Tetragonal BaMg2H6 from first principles

This crystal was modelled from SrMg2H6 (P4/mmm; itself a constructed crystal) by replacing Sr by Ba.

We optimised the atoms and lattice with plane-wave HSE06 in our DFT code, keeping the symmetry. For comparison we relaxed it with r2SCAN (our DFT code), AM05+SOC (VASP) and the machine-learned potential PET-OMAD-S.

Computing times, on virtual CPUs of a shared AMD EPYC server
Method | k-points | One run
HSE06 (our DFT code) | 7×7×3 | 25 s on 2 CPUs
r2SCAN (our DFT code) | 7×7×3 | 14 s on 1 CPU
AM05+SOC (VASP) | 7×7×3 | not given
LAK (VASP) | 7×7×3 | not given
PBE0 (VASP) | 4×4×2 | not given
HSE06+BSE (VASP) | 11×11×5 | not given
PET-OMAD-S | n/a | under 1 s on 1 CPU
One run is the wall time to compute the 9-atom cell from scratch, at fixed geometry with those k-points, plus any analysis of its bands, orbitals and charges, which differs between methods. Semilocal runs correct the energies, forces and stresses of PBE0 (VASP) for a coarse k-mesh, and a single run's time leaves them out. The time of a method with +BSE in its name includes its semilocal bands and screening, but not the run whose gap it borrows.

The crystal is tetragonal (P4/mmm). Its primitive cell in fractional coordinates:
a, b, c = 3.876, 3.876, 8.254 Å; α, β, γ = 90°, 90°, 90°
H 0.5 0.5 0
H 0.5 0.5 0.5
H 0 0.5 0.2248
H 0 0.5 0.7752
H 0.5 0 0.2248
H 0.5 0 0.7752
Mg 0.5 0.5 0.2821
Mg 0.5 0.5 0.7179
Ba 0 0 0

Mg has 6 H at 1.80 to 2.33 Å.

At 0 K, HSE06 finds no imaginary vibration at the zone centre.

Property | Method and value
Band gap (eV) | HSE06 gives 3.49, r2SCAN gives 3.13, AM05+SOC gives 2.31
Formation energy (eV/atom) | HSE06 gives −0.367, r2SCAN gives −0.403, PET-OMAD-S gives −0.345
Volume per atom (Å³) | HSE06 gives 13.78, r2SCAN gives 13.81, AM05+SOC gives 13.71, PET-OMAD-S gives 13.57
Bulk modulus (GPa) | PET-OMAD-S gives 41
Harmonic-mean electron mass (m_e) | r2SCAN gives 0.398
Shear modulus (GPa) | PET-OMAD-S gives 22
Debye temperature from elasticity (K) | PET-OMAD-S gives 403
Highest TO phonon at Γ (cm⁻¹) | HSE06 gives 1791, r2SCAN gives 1794, AM05+SOC gives 1734, PET-OMAD-S gives 1749

In HSE06 the gap is indirect. Excitons were added by the Bethe-Salpeter equation (HSE06+BSE, in VASP), on r2SCAN bands moved rigidly to the gap of HSE06. The equation's k-mesh and limited bands can put its refractive index 5% off, or 10% near the absorption edge. HSE06's gap is often 1 to 3 eV too narrow in a wide-gap crystal, and about 1 eV in a thin film, which puts the excitons too low by as much, and an index up to 15% too high. In HSE06+BSE, the mean refractive index at 589 nm is 2.12. The cohesive energies that follow leave out zero-point motion and spin-orbit coupling. Auxiliary-field quantum Monte Carlo (AFQMC, in our DFT code with VASP) gives a cohesive energy of 2.54 ± 0.05 eV/atom at the HSE06 geometry, while PBEsol gives 2.51, r2SCAN gives 2.57, Hartree-Fock gives 1.89 and the RPA on Hartree-Fock's orbitals gives 2.41.